Relaxed point defects in HfBa2Cu2S5 (C2/m)

Each is one defect in a periodic cell, named by the atoms that it adds and removes. Nearby atoms may have rearranged, and its site needn't be the most stable one. Unless it was free, the lattice is the bulk crystal's, which may come from another functional.

One S vacancy (Ba12Cu12Hf6S29), relaxed in r2SCAN:
59
Lattice="2.78 5.9099 8.2599 -2.78 5.9099 -8.2599 -19.2323 0 -16.5535" pbc="T T T"
S -19.928 7.88 -18.984
S -19.979 3.92 -18.925
Cu -18.728 5.877 -18.929
S -17.532 5.872 -16.95
S -17.532 9.887 -16.95
S -17.547 1.97 -16.928
Cu -12.901 3.973 -14.161
S -11.65 5.93 -14.164
Cu -12.9 7.88 -14.168
Ba -16.12 1.97 -14.028
Ba -16.089 5.888 -14.047
Ba -16.089 9.872 -14.047
S -14.425 0.006 -12.415
S -14.425 3.934 -12.415
S -14.425 7.88 -12.415
Ba -12.729 1.97 -10.801
S -10.188 3.871 -10.838
Ba -12.76 5.888 -10.782
Ba -12.76 9.872 -10.782
Cu -15.948 3.973 -10.669
S -17.199 5.93 -10.665
Cu -9.133 5.92 -10.697
Cu -15.949 7.88 -10.661
S -10.365 7.88 -10.736
S -7.919 5.933 -8.723
S -7.919 9.827 -8.723
Hf -9.609 3.932 -8.351
Hf -9.622 7.88 -8.3
Hf -2.787 5.918 -8.184
S -11.302 1.97 -7.901
S -11.317 5.872 -7.879
S -11.317 9.887 -7.879
S -4.472 7.88 -7.62
Ba -6.403 1.97 -5.887
S -8.87 3.92 -5.904
Cu -10.121 5.877 -5.901
Cu -3.264 3.93 -5.838
Ba -6.442 5.899 -5.798
S -8.921 7.88 -5.845
Ba -6.442 9.861 -5.798
S -2.209 5.979 -5.697
Cu -3.915 7.88 -5.083
S -4.808 0.033 -4.138
S -4.808 3.907 -4.138
Cu -5.702 7.88 -3.193
S -7.408 5.979 -2.579
Ba -3.175 5.899 -2.478
Ba -3.175 9.861 -2.478
Ba -3.213 1.97 -2.389
Cu -6.353 3.93 -2.437
S -5.145 7.88 -0.656
Hf -6.829 5.918 -0.092
Hf 0.005 7.88 0.024
Hf -0.007 3.932 0.076
S -1.698 5.933 0.447
S -1.698 9.827 0.447
Cu -0.484 5.92 2.422
S 0.748 7.88 2.461
S 0.571 3.871 2.563
